Relaxed point defects in Zr5Ge4 (P63/mcm)

Each is one defect in a periodic cell, named by the atoms that it adds and removes. Nearby atoms may have rearranged, and its site needn't be the most stable one. Unless it was free, the lattice is the bulk crystal's, which may come from another functional.

One interstitial O atom (Ge24OZr30), relaxed in LDA with the lattice free:
55
Lattice="8.2149 -0.011 5.6245 -4.1147 7.1128 5.6211 -4.1093 -7.1255 5.6411" pbc="T T T"
Ge 0.006 -0.013 2.777
Zr -2.964 -5.177 4.238
Ge -1.584 -2.78 4.205
Zr 1.132 -1.936 4.211
Zr -2.212 0.006 4.192
Ge 3.209 -0.01 4.214
Zr 5.983 -0.01 4.215
Zr 1.101 1.908 4.189
Ge -1.608 2.776 4.213
Zr -3.003 5.187 4.215
Ge -4.102 -7.118 5.639
Zr 0.015 -4.743 5.636
Ge 0.018 0.011 5.623
Zr 4.176 2.318 5.625
Zr -0.053 4.718 5.665
Ge -3.26 0.116 6.832
Ge -2.49 -4.371 7.033
Ge 1.615 -2.783 7.032
Zr -1.108 -1.929 6.986
Zr 2.27 -0.014 7.019
Ge 5.03 -0.019 7.044
Zr -1.118 1.927 7.042
Ge 1.624 2.763 7.03
Ge -2.523 4.34 7.045
Zr 4.122 -2.383 8.432
Zr -4.106 2.349 8.433
Zr 4.121 2.37 8.418
Zr 0.003 4.745 8.441
Zr 0.013 -4.77 8.465
Zr -4.145 -2.391 8.454
Ge 0.056 -0.008 8.454
O -2.235 -1.704 8.706
Ge 2.535 -4.372 9.832
Zr -2.25 0.029 9.846
Ge 3.23 0.009 9.849
Zr 1.136 1.947 9.842
Ge -1.595 2.787 9.842
Ge 2.505 4.349 9.818
Zr 1.186 -1.955 9.87
Ge -5.016 -0.011 9.87
Ge -1.61 -2.939 10.141
Zr 4.107 -2.392 11.246
Ge 0.008 -0.015 11.227
Zr 4.093 2.425 11.221
Zr 0.012 4.735 11.245
Zr -1.114 1.927 12.647
Zr 2.979 5.157 12.634
Zr 2.987 -5.194 12.651
Ge 1.602 -2.782 12.659
Zr -1.123 -1.927 12.682
Zr -5.97 -0.015 12.663
Ge -3.209 0 12.662
Zr 2.237 -0.017 12.668
Ge 1.6 2.754 12.658
Ge 0.002 0.003 14.072
